Relaxed structures: Pnma Sr2Si(010) on R-3c Al2O3(0001)

1 cell of Sr2Si(010) on 4 of Al2O3(0001), with [100] along [10-10]; the film is strained by +1.7% and −0.7% in the plane and +0.1% along its normal. The learned potential PET-MAD placed the film on the substrate, for up to three pairs of terminations. DFT then relaxed up to 6 Å on each side of the interface, with the rest of the substrate held and the rest of the film rigid, and the same atoms of each slab alone.

The interface (64 Al, 96 O, 18 Si and 36 Sr atoms), relaxed in r2SCAN+rVV10:
214
Lattice="0 8.2256 0 -9.4981 0 0 0 0 51.84" pbc="T T F"
Al -4.748 2.742 6.536
Al 0.001 2.742 6.536
Al -7.123 6.855 6.536
Al -2.374 6.855 6.536
O -6.249 0.062 6.729
O -1.5 0.062 6.729
O -8.694 1.268 6.729
O -3.945 1.268 6.729
O -6.427 2.781 6.728
O -1.678 2.781 6.728
O -8.623 4.175 6.729
O -3.874 4.175 6.729
O -6.32 5.381 6.729
O -1.571 5.381 6.729
O -8.802 6.894 6.728
O -4.053 6.894 6.728
Al -7.123 1.37 7.612
Al -2.374 1.37 7.612
Al -4.749 5.483 7.612
Al 0 5.483 7.612
Al -4.749 0 7.875
Al 0 0 7.875
Al -7.123 4.112 7.875
Al -2.374 4.112 7.875
O -7.861 0.089 8.876
O -3.112 0.089 8.876
O -5.646 1.371 8.877
O -0.896 1.371 8.877
O -7.864 2.649 8.875
O -3.115 2.649 8.875
O -5.486 4.202 8.876
O -0.737 4.202 8.876
O -8.02 5.484 8.877
O -3.271 5.484 8.877
O -5.489 6.762 8.875
O -0.74 6.762 8.875
Al -4.749 2.741 9.75
Al 0 2.741 9.75
Al -7.123 6.854 9.75
Al -2.375 6.854 9.75
Al -7.124 1.371 10.207
Al -2.375 1.371 10.207
Al -4.749 5.484 10.207
Al 0 5.484 10.207
O -8.771 1.482 11.053
O -4.022 1.482 11.053
O -6.203 2.742 11.053
O -1.454 2.742 11.053
O -8.771 4.001 11.053
O -4.022 4.001 11.053
O -6.396 5.595 11.053
O -1.647 5.595 11.053
O -8.578 6.855 11.053
O -3.829 6.855 11.053
O -6.396 8.114 11.053
O -1.647 8.114 11.053
Al -4.749 0 11.891
Al 0 0 11.891
Al -7.124 4.113 11.891
Al -2.375 4.113 11.891
Al -4.749 2.742 12.373
Al 0 2.742 12.373
Al -7.124 6.855 12.373
Al -2.375 6.855 12.373
O -8.044 0 13.212
O -3.295 0 13.212
O -5.476 1.26 13.212
O -0.727 1.26 13.212
O -7.851 2.853 13.212
O -3.102 2.853 13.212
O -5.669 4.113 13.212
O -0.92 4.113 13.212
O -7.851 5.372 13.212
O -3.102 5.372 13.212
O -5.476 6.966 13.212
O -0.727 6.966 13.212
Al -7.124 1.371 14.05
Al -2.375 1.371 14.05
Al -4.749 5.484 14.05
Al 0 5.484 14.05
Al -4.749 0 14.532
Al 0 0 14.532
Al -7.124 4.113 14.532
Al -2.375 4.113 14.532
O -6.396 0.111 15.37
O -1.647 0.111 15.37
O -8.578 1.371 15.37
O -3.829 1.371 15.37
O -6.396 2.631 15.37
O -1.647 2.631 15.37
O -8.771 4.224 15.37
O -4.022 4.224 15.37
O -6.203 5.484 15.37
O -1.454 5.484 15.37
O -8.771 6.743 15.37
O -4.022 6.743 15.37
Al -4.749 2.742 16.208
Al 0 2.742 16.208
Al -7.124 6.855 16.208
Al -2.375 6.855 16.208
Al -7.124 1.371 16.691
Al -2.375 1.371 16.691
Al -4.749 5.484 16.691
Al 0 5.484 16.691
O -5.476 1.482 17.529
O -0.727 1.482 17.529
O -8.044 2.742 17.529
O -3.295 2.742 17.529
O -5.476 4.001 17.529
O -0.727 4.001 17.529
O -7.851 5.595 17.529
O -3.102 5.595 17.529
O -5.669 6.855 17.529
O -0.92 6.855 17.529
O -7.851 8.114 17.529
O -3.102 8.114 17.529
Al -7.141 4.141 18.403
Al -2.355 4.091 18.407
Al -9.463 8.224 18.397
Al -4.781 8.223 18.406
Al -4.76 2.743 18.728
Al -2.369 6.858 18.726
Al -9.486 2.738 18.884
Al -7.133 6.845 18.892
O -8.772 1.244 19.679
O -1.659 2.868 19.686
O -8.564 4.117 19.681
O -6.375 5.359 19.684
O -8.797 6.951 19.675
O -6.177 8.219 19.686
O -4.039 1.366 19.775
O -6.288 2.8 19.787
O -3.926 4.037 19.788
O -1.696 5.456 19.762
O -3.924 6.936 19.777
O -1.568 8.159 19.775
Al -7.169 1.341 20.741
Al -9.433 5.486 20.732
Al -2.334 1.401 20.756
Al -4.826 5.477 20.761
Al -9.44 0.015 21.059
Al -7.185 4.131 21.077
Al -2.316 4.082 21.083
Al -4.82 8.195 21.079
Al -4.754 2.738 21.271
Al -2.397 6.86 21.285
O -7.856 0.054 21.827
O -0.862 1.351 21.821
O -7.878 2.671 21.828
O -0.729 4.197 21.823
O -7.988 5.503 21.84
O -5.496 6.766 21.843
O -0.746 6.816 21.834
O -3.182 0.082 21.858
O -5.619 1.348 21.867
O -3.111 2.684 21.876
O -5.55 4.165 21.889
O -3.241 5.436 21.857
Al -0.011 2.733 22.613
Al -7.109 6.855 22.636
Sr -6.811 1.699 24.12
Sr -0.331 5.723 24.11
Sr -2.582 1.065 24.209
Sr -4.536 5.177 24.215
Si -0.088 2.755 24.96
Si -7.057 6.888 24.973
Si -5.036 2.715 26.748
Si -2.105 6.812 26.733
Sr -8.976 0.414 26.973
Sr -2.066 3.64 27.002
Sr -7.659 4.542 26.978
Sr -5.071 7.769 26.994
Sr -2.866 0.871 29.5
Sr -6.678 1.975 29.499
Si -0.245 2.807 29.5
Sr -4.283 4.995 29.5
Sr -0.451 6.076 29.499
Si -6.902 6.94 29.498
Sr -9.02 0.573 32.061
Si -4.981 2.728 32.062
Sr -1.938 3.596 32.063
Sr -7.602 4.68 32.063
Si -2.141 6.867 32.062
Sr -5.208 7.697 32.062
Sr -2.866 0.871 34.625
Sr -6.678 1.975 34.625
Si -0.245 2.807 34.625
Sr -4.283 4.995 34.626
Sr -0.451 6.076 34.624
Si -6.902 6.94 34.623
Sr -9.02 0.573 37.187
Si -4.981 2.728 37.188
Sr -1.938 3.596 37.188
Sr -7.602 4.68 37.188
Si -2.141 6.867 37.187
Sr -5.208 7.697 37.188
Sr -0.451 6.076 39.75
Si -6.902 6.94 39.749
Sr -2.866 0.871 39.751
Sr -6.678 1.975 39.75
Si -0.245 2.807 39.75
Sr -4.283 4.995 39.751
Sr -1.914 3.657 42.255
Sr -5.238 7.77 42.263
Sr -9.035 0.512 42.375
Sr -7.608 4.622 42.395
Si -5.007 2.712 42.477
Si -2.142 6.826 42.469
Sr -2.853 0.976 44.574
Sr -4.29 5.089 44.578
Si -0.351 2.778 44.681
Si -6.798 6.888 44.696
Sr -7.077 1.703 45.287
Sr -0.08 5.827 45.28

The strained slab of Pnma Sr2Si(010) alone (18 Si and 36 Sr atoms), relaxed in r2SCAN+rVV10:
54
Lattice="0 8.2256 0 -9.4981 0 0 0 0 34.56" pbc="T T F"
Sr -7.055 1.664 6.589
Sr -0.081 5.782 6.596
Si -0.326 2.749 7.262
Si -6.802 6.858 7.254
Sr -2.845 0.938 7.36
Sr -4.279 5.049 7.359
Si -4.985 2.683 9.45
Sr -9.023 0.468 9.517
Sr -7.604 4.577 9.502
Si -2.144 6.795 9.452
Sr -1.909 3.626 9.669
Sr -5.224 7.74 9.661
Sr -2.86 0.845 12.159
Sr -6.671 1.95 12.158
Si -0.238 2.781 12.158
Sr -4.277 4.969 12.159
Sr -0.445 6.05 12.157
Si -6.895 6.914 12.156
Sr -9.014 0.547 14.72
Si -4.975 2.703 14.721
Sr -1.932 3.57 14.722
Sr -7.595 4.654 14.721
Si -2.135 6.841 14.721
Sr -5.201 7.671 14.721
Sr -2.86 0.845 17.284
Sr -6.671 1.95 17.283
Si -0.238 2.781 17.284
Sr -4.277 4.969 17.284
Sr -0.445 6.05 17.283
Si -6.895 6.914 17.282
Sr -9.014 0.547 19.845
Si -4.975 2.703 19.846
Sr -1.932 3.57 19.847
Sr -7.595 4.654 19.847
Si -2.135 6.841 19.846
Sr -5.201 7.671 19.846
Sr -2.86 0.845 22.409
Sr -6.671 1.95 22.409
Si -0.238 2.781 22.409
Sr -4.277 4.969 22.41
Sr -0.445 6.05 22.408
Si -6.895 6.914 22.407
Sr -1.907 3.631 24.913
Sr -5.231 7.744 24.921
Sr -9.029 0.486 25.034
Si -5 2.686 25.135
Sr -7.601 4.596 25.054
Si -2.136 6.8 25.128
Sr -2.847 0.951 27.233
Sr -4.283 5.063 27.236
Si -0.344 2.752 27.339
Si -6.792 6.862 27.354
Sr -7.071 1.677 27.945
Sr -0.073 5.801 27.939
